Relaxed structures: P42/mnm GeO2(100) on I-42d CuInSe2(101)

6 cells of GeO2(100) on 2 of CuInSe2(101), with [001] along [010]; the film is strained by +0.6% and −1.7% in the plane and +0.5% along its normal. The learned potential PET-MAD placed the film on the substrate, for up to three pairs of terminations. DFT then relaxed up to 6 Å on each side of the interface, with the rest of the substrate held and the rest of the film rigid, and the same atoms of each slab alone.

The interface (20 Cu, 48 Ge, 20 In, 96 O and 40 Se atoms), relaxed in r2SCAN+rVV10:
224
Lattice="5.7861 0 0 0 12.9748 0 0 0 57.6" pbc="T T F"
Se 1.385 5.8 6.679
Se 4.278 12.288 6.679
Se 4.601 3.359 7.847
Se 1.708 9.846 7.847
In 3.33 1.174 8.055
In 0.437 7.661 8.055
In 2.916 5.156 8.622
In 0.023 11.643 8.622
Se 1.32 0.78 9.582
Se 4.214 7.267 9.582
Cu 5.642 2.715 9.904
Cu 2.749 9.202 9.904
Se 1.292 4.567 10.617
Se 4.185 11.055 10.617
Cu 2.911 0.029 11.246
Cu 0.018 6.517 11.246
Se 4.328 1.921 11.774
Se 1.435 8.408 11.774
In 2.893 3.944 12.568
In 0 10.431 12.568
Se 4.514 5.888 13.216
Se 1.621 12.376 13.216
In 0 1.345 13.863
In 2.893 7.833 13.863
Se 1.446 3.368 14.667
Se 4.34 9.855 14.667
Cu 0 5.234 15.158
Cu 2.893 11.721 15.158
Se 4.165 0.691 15.805
Se 1.272 7.178 15.805
Cu 2.893 2.635 16.452
Cu 0 9.123 16.452
Se 4.34 4.502 16.943
Se 1.446 10.989 16.943
In 0 0.037 17.747
In 2.893 6.524 17.747
Se 1.621 1.981 18.394
Se 4.514 8.469 18.394
In 0 3.926 19.042
In 2.893 10.413 19.042
Se 1.446 5.948 19.846
Se 4.34 12.435 19.846
Cu 2.893 1.327 20.336
Cu 0 7.814 20.336
Se 4.165 3.271 20.984
Se 1.272 9.759 20.984
Cu 2.893 5.216 21.631
Cu 0 11.703 21.631
Se 1.446 0.595 22.122
Se 4.34 7.082 22.122
In 0 2.617 22.926
In 2.893 9.104 22.926
Se 1.621 4.561 23.573
Se 4.514 11.049 23.573
In 2.893 0.018 24.221
In 0 6.506 24.221
Se 4.34 2.041 25.024
Se 1.446 8.528 25.024
Cu 2.893 3.907 25.515
Cu 0 10.395 25.515
Se 4.165 5.851 26.163
Se 1.272 12.339 26.163
Cu 2.974 7.839 26.754
Cu 5.723 1.269 26.864
Se 1.472 3.084 27.316
Se 4.339 9.717 27.311
In 0.024 5.113 28.053
In 2.863 11.691 28.143
Se 1.422 7.262 28.493
Se 4.579 0.574 28.902
In 2.918 2.515 29.462
In 5.643 9.141 29.518
Se 4.122 4.74 29.987
Cu 3.01 6.908 30.068
Se 1.493 11.08 30.313
Cu 0.418 0.312 30.681
Cu 2.986 9.441 31.121
Se 4.591 7.812 31.43
Se 1.346 2.311 31.518
Cu 5.74 4.104 31.466
O 0.063 5.165 33.172
O 2.944 5.203 33.169
O 0.082 9.681 33.206
O 2.928 9.657 33.212
O 3.055 0.548 33.329
O 0.029 0.504 33.354
Ge 1.548 1.315 34.033
Ge 4.428 1.27 34.226
Ge 1.522 5.715 34.177
Ge 4.386 5.751 34.157
Ge 4.413 10.11 34.217
Ge 1.496 10.145 34.25
O 0.057 2.426 34.846
O 2.983 2.416 34.87
O 0.078 6.771 34.909
O 2.953 6.779 34.945
O 2.978 11.097 35.04
O 0.054 11.097 35.073
O 1.516 4.509 35.532
O 4.409 4.537 35.533
O 4.404 8.85 35.54
O 1.526 0.238 35.614
O 1.511 8.861 35.554
O 4.417 0.233 35.702
Ge 0.067 3.593 36.333
Ge 2.965 3.593 36.337
Ge 0.069 7.955 36.378
Ge 2.958 7.959 36.389
Ge 0.085 12.306 36.446
Ge 2.959 12.302 36.438
O 4.41 2.749 37.189
O 1.515 2.751 37.191
O 1.51 7.092 37.214
O 4.41 7.095 37.213
O 1.522 11.424 37.269
O 4.411 11.428 37.285
O 0.071 4.921 37.737
O 2.963 4.926 37.736
O 0.073 9.254 37.742
O 2.963 9.256 37.743
O 0.08 0.613 37.788
O 2.962 0.613 37.787
Ge 1.518 1.461 38.6
Ge 4.411 1.461 38.6
Ge 1.518 5.785 38.6
Ge 4.411 5.785 38.6
Ge 1.518 10.11 38.6
Ge 4.411 10.11 38.6
O 0.071 2.292 39.469
O 2.964 2.292 39.469
O 0.071 6.617 39.469
O 2.964 6.617 39.469
O 0.071 10.942 39.469
O 2.964 10.942 39.469
O 1.518 0.129 39.942
O 4.411 0.129 39.942
O 1.518 4.454 39.942
O 4.411 4.454 39.942
O 1.518 8.779 39.942
O 4.411 8.779 39.942
Ge 0.072 3.624 40.812
Ge 2.965 3.624 40.812
Ge 0.072 7.949 40.812
Ge 2.965 7.949 40.812
Ge 0.072 12.273 40.812
Ge 2.965 12.273 40.812
O 1.518 2.791 41.68
O 4.411 2.791 41.68
O 1.518 7.116 41.68
O 4.411 7.116 41.68
O 1.518 11.441 41.68
O 4.411 11.441 41.68
O 0.071 0.629 42.154
O 2.964 0.629 42.154
O 0.071 4.954 42.154
O 2.964 4.954 42.154
O 0.071 9.279 42.154
O 2.964 9.279 42.154
Ge 1.518 1.461 43.022
Ge 4.411 1.461 43.022
Ge 1.518 5.785 43.022
Ge 4.411 5.785 43.022
Ge 1.518 10.11 43.022
Ge 4.411 10.11 43.022
O 0.071 2.292 43.891
O 2.964 2.292 43.891
O 0.071 6.617 43.891
O 2.964 6.617 43.891
O 0.071 10.942 43.891
O 2.964 10.942 43.891
O 1.518 0.129 44.364
O 4.411 0.129 44.364
O 1.518 4.454 44.364
O 4.411 4.454 44.364
O 1.518 8.779 44.364
O 4.411 8.779 44.364
Ge 0.072 3.624 45.234
Ge 2.965 3.624 45.234
Ge 0.072 7.949 45.234
Ge 2.965 7.949 45.234
Ge 0.072 12.273 45.234
Ge 2.965 12.273 45.234
O 1.518 2.77 46.079
O 4.411 2.77 46.079
O 1.518 7.095 46.079
O 4.411 7.095 46.079
O 1.518 11.42 46.079
O 4.411 11.42 46.079
O 0.072 0.608 46.603
O 2.965 0.608 46.603
O 0.072 4.933 46.603
O 2.965 4.933 46.603
O 0.072 9.258 46.603
O 2.965 9.258 46.603
Ge 1.518 1.464 47.445
Ge 4.411 1.464 47.445
Ge 1.518 5.789 47.445
Ge 4.411 5.789 47.445
Ge 1.518 10.114 47.445
Ge 4.411 10.114 47.445
O 0.071 2.382 48.251
O 2.964 2.382 48.251
O 0.071 6.707 48.251
O 2.964 6.707 48.251
O 0.071 11.032 48.251
O 2.964 11.032 48.251
O 1.519 0.295 48.889
O 4.412 0.295 48.889
O 1.519 4.62 48.889
O 4.412 4.62 48.889
O 1.519 8.945 48.889
O 4.412 8.945 48.889
Ge 0.069 3.545 49.661
Ge 2.962 3.545 49.661
Ge 0.069 7.869 49.661
Ge 2.962 7.869 49.661
Ge 0.069 12.194 49.661
Ge 2.962 12.194 49.661
O 1.514 3.018 50.628
O 4.407 3.018 50.628
O 1.514 7.342 50.628
O 4.407 7.342 50.628
O 1.514 11.667 50.628
O 4.407 11.667 50.628

The strained slab of P42/mnm GeO2(100) alone (48 Ge and 96 O atoms), relaxed in r2SCAN+rVV10:
144
Lattice="5.7861 0 0 0 12.9748 0 0 0 30.72" pbc="T T F"
O 0.019 0.802 6.67
O 2.912 0.802 6.67
O 0.019 5.127 6.669
O 2.912 5.128 6.67
O 0.02 9.452 6.67
O 2.913 9.452 6.669
Ge 1.466 1.337 7.627
Ge 4.359 1.337 7.627
Ge 1.466 5.663 7.627
Ge 4.359 5.663 7.626
Ge 1.467 9.988 7.626
Ge 4.359 9.987 7.626
O 0.02 2.415 8.397
O 2.913 2.414 8.397
O 0.02 6.74 8.397
O 2.913 6.739 8.397
O 0.021 11.064 8.397
O 2.914 11.064 8.397
O 1.466 0.174 9.031
O 4.359 0.174 9.03
O 1.466 4.499 9.031
O 4.36 4.499 9.03
O 1.467 8.823 9.03
O 4.36 8.824 9.03
Ge 0.02 3.584 9.836
Ge 2.913 3.584 9.836
Ge 0.02 7.91 9.836
Ge 2.914 7.909 9.836
Ge 0.02 12.234 9.836
Ge 2.913 12.234 9.835
O 1.467 2.725 10.677
O 4.359 2.725 10.677
O 1.467 7.05 10.676
O 4.36 7.05 10.677
O 1.466 11.375 10.677
O 4.359 11.375 10.677
O 0.02 0.566 11.2
O 2.913 0.566 11.2
O 0.02 4.891 11.2
O 2.913 4.891 11.2
O 0.02 9.216 11.2
O 2.913 9.216 11.2
Ge 1.466 1.421 12.044
Ge 4.359 1.421 12.044
Ge 1.466 5.746 12.044
Ge 4.359 5.746 12.044
Ge 1.466 10.071 12.044
Ge 4.359 10.071 12.044
O 0.02 2.252 12.913
O 2.913 2.252 12.913
O 0.02 6.577 12.913
O 2.913 6.577 12.913
O 0.02 10.902 12.913
O 2.913 10.902 12.913
O 1.467 0.089 13.385
O 4.36 0.089 13.385
O 1.467 4.414 13.385
O 4.36 4.414 13.385
O 1.467 8.739 13.385
O 4.36 8.739 13.385
Ge 0.02 3.584 14.255
Ge 2.913 3.584 14.255
Ge 0.02 7.909 14.255
Ge 2.913 7.909 14.255
Ge 0.02 12.234 14.255
Ge 2.913 12.234 14.255
O 1.467 2.752 15.123
O 4.36 2.752 15.123
O 1.467 7.077 15.123
O 4.36 7.077 15.123
O 1.467 11.401 15.123
O 4.36 11.401 15.123
O 0.02 0.59 15.597
O 2.913 0.59 15.597
O 0.02 4.915 15.597
O 2.913 4.915 15.597
O 0.02 9.24 15.597
O 2.913 9.24 15.597
Ge 1.466 1.421 16.465
Ge 4.359 1.421 16.465
Ge 1.466 5.746 16.465
Ge 4.359 5.746 16.465
Ge 1.466 10.071 16.465
Ge 4.359 10.071 16.465
O 0.02 2.252 17.335
O 2.913 2.252 17.335
O 0.02 6.577 17.335
O 2.913 6.577 17.335
O 0.02 10.902 17.335
O 2.913 10.902 17.335
O 1.467 0.089 17.807
O 4.36 0.089 17.807
O 1.467 4.414 17.807
O 4.36 4.414 17.807
O 1.467 8.739 17.807
O 4.36 8.739 17.807
Ge 0.02 3.584 18.677
Ge 2.913 3.584 18.677
Ge 0.02 7.909 18.677
Ge 2.913 7.909 18.677
Ge 0.02 12.234 18.677
Ge 2.913 12.234 18.677
O 1.467 2.73 19.523
O 4.36 2.73 19.523
O 1.467 7.055 19.523
O 4.36 7.055 19.523
O 1.467 11.38 19.523
O 4.36 11.38 19.523
O 0.021 0.568 20.047
O 2.913 0.568 20.047
O 0.021 4.893 20.047
O 2.913 4.893 20.047
O 0.021 9.218 20.047
O 2.913 9.218 20.047
Ge 1.467 1.424 20.888
Ge 4.36 1.424 20.888
Ge 1.467 5.749 20.888
Ge 4.36 5.749 20.888
Ge 1.467 10.074 20.888
Ge 4.36 10.074 20.888
O 0.02 2.343 21.694
O 2.913 2.343 21.694
O 0.02 6.668 21.694
O 2.913 6.668 21.694
O 0.02 10.993 21.694
O 2.913 10.993 21.694
O 1.467 0.256 22.333
O 4.36 0.256 22.333
O 1.467 4.58 22.333
O 4.36 4.58 22.333
O 1.467 8.905 22.333
O 4.36 8.905 22.333
Ge 0.017 3.505 23.105
Ge 2.91 3.505 23.105
Ge 0.017 7.83 23.105
Ge 2.91 7.83 23.105
Ge 0.017 12.155 23.105
Ge 2.91 12.155 23.105
O 1.463 2.978 24.072
O 4.356 2.978 24.072
O 1.463 7.303 24.072
O 4.356 7.303 24.072
O 1.463 11.628 24.072
O 4.356 11.628 24.072

The interface (20 Cu, 48 Ge, 20 In, 96 O and 40 Se atoms), relaxed in r2SCAN+rVV10:
224
Lattice="5.7861 0 0 0 12.9748 0 0 0 57.6" pbc="T T F"
Se 1.609 2.059 6.871
Se 4.502 8.546 6.871
Cu 0.001 0.68 7.645
Cu 2.894 7.167 7.645
Cu 0.295 3.376 8.24
Cu 3.188 9.863 8.24
Se 1.304 5.729 8.419
Se 4.197 12.217 8.419
In 2.775 1.387 9.063
In 5.669 7.874 9.063
Se 4.431 3.284 9.878
Se 1.538 9.772 9.878
In 2.871 5.309 10.467
In 5.764 11.796 10.467
Se 1.455 0.802 11.269
Se 4.348 7.289 11.269
Cu 0 2.654 11.761
Cu 2.893 9.141 11.761
Se 1.272 4.598 12.409
Se 4.165 11.085 12.409
Cu 2.893 0.055 13.056
Cu 0 6.542 13.056
Se 4.34 1.922 13.547
Se 1.446 8.409 13.547
In 2.893 3.944 14.351
In 0 10.431 14.351
Se 4.514 5.888 14.998
Se 1.621 12.376 14.998
In 0 1.345 15.646
In 2.893 7.833 15.646
Se 1.446 3.368 16.449
Se 4.34 9.855 16.449
Cu 0 5.234 16.94
Cu 2.893 11.721 16.94
Se 4.165 0.691 17.587
Se 1.272 7.178 17.587
Cu 2.893 2.635 18.235
Cu 0 9.123 18.235
Se 4.34 4.502 18.726
Se 1.446 10.989 18.726
In 0 0.037 19.53
In 2.893 6.524 19.53
Se 1.621 1.981 20.177
Se 4.514 8.469 20.177
In 0 3.926 20.824
In 2.893 10.413 20.824
Se 1.446 5.948 21.628
Se 4.34 12.435 21.628
Cu 2.893 1.327 22.119
Cu 0 7.814 22.119
Se 4.165 3.271 22.766
Se 1.272 9.759 22.766
Cu 2.893 5.216 23.414
Cu 0 11.703 23.414
Se 1.446 0.595 23.905
Se 4.34 7.082 23.905
In 0 2.617 24.709
In 2.893 9.104 24.709
Se 1.621 4.561 25.356
Se 4.514 11.049 25.356
In 2.893 0.018 26.003
In 0 6.506 26.003
Se 4.311 2.075 26.779
Se 1.457 8.516 26.82
Cu 5.74 10.344 27.317
Cu 2.859 3.924 27.353
Se 1.225 12.343 27.836
Se 4.181 5.847 28.004
Cu 0.061 1.392 28.494
Cu 2.762 7.69 28.688
Se 4.302 9.562 29.094
Se 1.406 3.273 29.154
In 2.997 11.733 29.663
In 5.75 5.372 30.069
Se 4.617 0.565 30.35
Se 1.612 7.281 30.735
In 0.328 9.522 30.966
In 2.88 2.272 31.074
Se 1.356 11.76 31.606
Se 4.759 3.817 31.938
O 2.838 1.306 33.227
O 2.889 9.64 33.239
O 5.733 9.58 33.197
O 5.755 1.25 33.27
O 2.848 5.835 33.419
O 0.092 5.93 33.482
Ge 4.364 5.062 34.087
Ge 1.398 0.65 34.217
Ge 4.321 0.711 34.222
Ge 1.466 5.13 34.316
Ge 1.449 9.219 34.283
Ge 4.296 9.192 34.306
O 2.891 12.62 34.935
O 0.033 3.992 34.97
O 2.874 3.975 34.962
O 5.754 12.587 34.992
O 0.001 8.304 35.129
O 2.869 8.262 35.136
O 1.431 1.847 35.613
O 4.322 1.886 35.601
O 1.435 10.529 35.554
O 4.322 10.511 35.57
O 4.341 6.174 35.684
O 1.452 6.175 35.783
Ge 2.876 2.801 36.408
Ge 5.78 2.805 36.406
Ge 2.884 11.416 36.422
Ge 5.772 11.41 36.434
Ge 2.906 7.057 36.525
Ge 5.774 7.062 36.509
O 1.438 3.636 37.277
O 4.328 3.634 37.269
O 1.441 7.946 37.35
O 4.341 7.946 37.338
O 1.44 12.272 37.254
O 4.323 12.272 37.259
O 2.887 1.462 37.803
O 5.779 1.458 37.797
O 2.888 10.117 37.794
O 5.778 10.119 37.799
O 2.893 5.782 37.862
O 5.777 5.784 37.858
Ge 1.441 0.607 38.664
Ge 4.334 0.607 38.664
Ge 1.441 4.932 38.664
Ge 4.334 4.932 38.664
Ge 1.441 9.257 38.664
Ge 4.334 9.257 38.664
O 2.887 4.101 39.533
O 5.78 4.101 39.533
O 2.887 8.425 39.533
O 5.78 8.425 39.533
O 2.887 12.75 39.533
O 5.78 12.75 39.533
O 1.441 1.939 40.005
O 4.334 1.939 40.005
O 1.441 6.264 40.005
O 4.334 6.264 40.005
O 1.441 10.589 40.005
O 4.334 10.589 40.005
Ge 2.888 2.769 40.875
Ge 5.781 2.769 40.875
Ge 2.888 7.094 40.875
Ge 5.781 7.094 40.875
Ge 2.888 11.419 40.875
Ge 5.781 11.419 40.875
O 1.441 3.601 41.743
O 4.334 3.601 41.743
O 1.441 7.926 41.743
O 4.334 7.926 41.743
O 1.441 12.251 41.743
O 4.334 12.251 41.743
O 2.887 1.438 42.217
O 5.78 1.438 42.217
O 2.887 5.763 42.217
O 5.78 5.763 42.217
O 2.887 10.088 42.217
O 5.78 10.088 42.217
Ge 1.441 0.607 43.086
Ge 4.334 0.607 43.086
Ge 1.441 4.932 43.086
Ge 4.334 4.932 43.086
Ge 1.441 9.257 43.086
Ge 4.334 9.257 43.086
O 2.887 4.101 43.955
O 5.78 4.101 43.955
O 2.887 8.425 43.955
O 5.78 8.425 43.955
O 2.887 12.75 43.955
O 5.78 12.75 43.955
O 1.441 1.939 44.427
O 4.334 1.939 44.427
O 1.441 6.264 44.427
O 4.334 6.264 44.427
O 1.441 10.589 44.427
O 4.334 10.589 44.427
Ge 2.888 2.769 45.297
Ge 5.781 2.769 45.297
Ge 2.888 7.094 45.297
Ge 5.781 7.094 45.297
Ge 2.888 11.419 45.297
Ge 5.781 11.419 45.297
O 1.441 3.623 46.143
O 4.334 3.623 46.143
O 1.441 7.947 46.143
O 4.334 7.947 46.143
O 1.441 12.272 46.143
O 4.334 12.272 46.143
O 2.888 1.46 46.667
O 5.781 1.46 46.667
O 2.888 5.785 46.667
O 5.781 5.785 46.667
O 2.888 10.11 46.667
O 5.781 10.11 46.667
Ge 1.441 0.604 47.508
Ge 4.334 0.604 47.508
Ge 1.441 4.929 47.508
Ge 4.334 4.929 47.508
Ge 1.441 9.253 47.508
Ge 4.334 9.253 47.508
O 2.887 4.01 48.314
O 5.78 4.01 48.314
O 2.887 8.335 48.314
O 5.78 8.335 48.314
O 2.887 12.66 48.314
O 5.78 12.66 48.314
O 1.442 1.773 48.952
O 4.335 1.773 48.952
O 1.442 6.097 48.952
O 4.335 6.097 48.952
O 1.442 10.422 48.952
O 4.335 10.422 48.952
Ge 2.884 2.848 49.725
Ge 5.777 2.848 49.725
Ge 2.884 7.173 49.725
Ge 5.777 7.173 49.725
Ge 2.884 11.498 49.725
Ge 5.777 11.498 49.725
O 1.437 3.375 50.692
O 4.33 3.375 50.692
O 1.437 7.7 50.692
O 4.33 7.7 50.692
O 1.437 12.025 50.692
O 4.33 12.025 50.692
